Relaxed surfaces of HgPb2Sb2 (R-3m)

Miller indices refer to the conventional cell with roughly a = 4.2 Å, c = 29.3 Å. A slab's termination, or an adsorbate's site, needn't be the most stable one. Unless it was free, the lattice is the bulk crystal's, which may come from another functional.

A (01-12) slab (10 Hg, 20 Pb and 20 Sb atoms), relaxed in r2SCAN+rVV10:
50
Lattice="8.3521 0 0 0 10.1185 0 0 0 31.9819" pbc="T T F"
Hg 0.008 9.772 7.351
Sb 8.344 5.691 8.25
Pb 2.286 7.817 8.343
Pb 6.05 7.824 8.299
Sb 4.179 5.367 8.359
Sb 1.963 3.619 9.406
Sb 6.378 3.594 9.405
Pb 4.166 1.381 9.852
Pb 0.007 1.224 10.039
Hg 6.158 9.324 10.893
Pb 8.324 7.023 10.986
Hg 2.189 9.317 10.955
Pb 4.194 6.857 11.106
Sb 6.332 4.618 12.131
Sb 2.021 4.651 12.117
Sb 4.156 2.64 12.663
Sb 0.024 2.592 12.84
Pb 2.172 0.336 13.74
Pb 6.185 0.36 13.653
Hg 4.207 8.214 14.142
Hg 8.323 8.327 14.102
Pb 6.307 6.192 14.978
Pb 2.041 6.255 14.974
Sb 4.141 3.889 15.484
Sb 0.033 3.823 15.58
Sb 6.231 1.987 16.402
Sb 2.123 1.921 16.498
Pb 4.223 9.673 17.008
Pb 8.309 9.736 17.004
Hg 2.057 7.715 17.84
Hg 6.293 7.602 17.88
Pb 4.092 5.473 18.242
Pb 0.079 5.45 18.329
Sb 6.24 3.217 19.142
Sb 2.108 3.17 19.319
Sb 4.243 1.159 19.865
Sb 8.284 1.191 19.851
Pb 2.07 9.072 20.876
Hg 4.075 6.611 21.027
Pb 6.292 8.905 20.996
Hg 0.107 6.604 21.088
Pb 6.257 4.586 21.943
Pb 2.098 4.428 22.129
Sb 4.301 2.191 22.576
Sb 8.238 2.216 22.577
Sb 2.085 0.442 23.623
Pb 3.978 8.112 23.639
Sb 6.272 0.118 23.732
Pb 0.215 8.105 23.683
Hg 6.256 6.156 24.63

A (10-11) slab (5 Hg, 10 Pb and 10 Sb atoms), relaxed in r2SCAN+rVV10:
25
Lattice="4.176 0 0 -2.088 9.9007 0 0 0 31.6449" pbc="T T F"
Sb 0.002 6.253 7.502
Hg 2.084 9.309 7.857
Pb 2.082 1.815 8.416
Sb 2.09 4.852 8.863
Pb -0.004 8.101 9.951
Pb -0.004 1.909 10.814
Sb 2.092 6.269 11.479
Hg 2.088 0.326 12.359
Sb 0.002 4.32 12.562
Pb 2.088 8.482 13.777
Pb 2.089 2.821 14.41
Sb -0.001 6.651 15.152
Hg 0 0.881 15.822
Sb 2.089 5.011 16.493
Pb -0.001 8.842 17.235
Pb 0 3.181 17.868
Sb 2.086 7.342 19.083
Hg 2.088 1.436 19.286
Sb -0.004 5.393 20.166
Pb 2.092 9.753 20.831
Pb 2.092 3.561 21.694
Sb -0.002 6.811 22.782
Pb 0.006 9.847 23.229
Hg 0.004 2.353 23.788
Sb 2.086 5.409 24.143

A (01-18) slab (12 Hg, 24 Pb and 24 Sb atoms), relaxed in r2SCAN+rVV10 with the first 26 atoms held:
60
Lattice="8.3521 0 0 0 13.7688 0 0 0 29.9072" pbc="T T F"
Pb 2.088 6.471 11.872
Pb 6.264 6.471 11.872
Hg 0 8.703 12.372
Hg 4.176 8.703 12.372
Pb 2.088 10.934 12.873
Pb 6.264 10.934 12.873
Sb 0 13.26 13.467
Sb 4.176 13.26 13.467
Sb 2.088 1.612 13.859
Sb 6.264 1.612 13.859
Pb 0 3.938 14.453
Pb 4.176 3.938 14.453
Hg 2.088 6.169 14.954
Hg 6.264 6.169 14.954
Pb 0 8.401 15.454
Pb 4.176 8.401 15.454
Sb 2.088 10.727 16.048
Sb 6.264 10.727 16.048
Sb 0 12.848 16.441
Sb 4.176 12.848 16.441
Pb 2.088 1.405 17.034
Pb 6.264 1.405 17.034
Hg 0 3.636 17.535
Hg 4.176 3.636 17.535
Pb 2.088 5.868 18.036
Pb 6.264 5.868 18.036
Hg 0 0.499 7.458
Pb 2.418 2.447 7.722
Pb 5.934 2.447 7.722
Sb 0 4.604 8.367
Sb 4.176 4.893 8.532
Sb 1.965 6.884 8.771
Sb 6.387 6.884 8.771
Pb 4.176 0.047 9.437
Pb 4.176 8.946 9.412
Pb 0 9.187 9.474
Hg 2.262 11.374 9.693
Hg 6.09 11.374 9.693
Pb 0 13.356 10.425
Sb 2.074 1.955 10.755
Sb 6.278 1.955 10.755
Sb 0 4.112 11.219
Sb 4.176 4.11 11.32
Sb 4.176 8.229 18.587
Sb 0 8.227 18.689
Sb 2.074 10.383 19.152
Sb 6.278 10.383 19.152
Pb 0 12.752 19.482
Hg 2.262 0.965 20.214
Hg 6.09 0.965 20.214
Pb 0 3.152 20.433
Pb 4.176 3.393 20.495
Pb 4.176 12.292 20.47
Sb 1.965 5.455 21.137
Sb 6.387 5.455 21.137
Sb 4.176 7.445 21.375
Sb 0 7.734 21.54
Pb 2.418 9.891 22.185
Pb 5.934 9.891 22.185
Hg 0 11.84 22.45
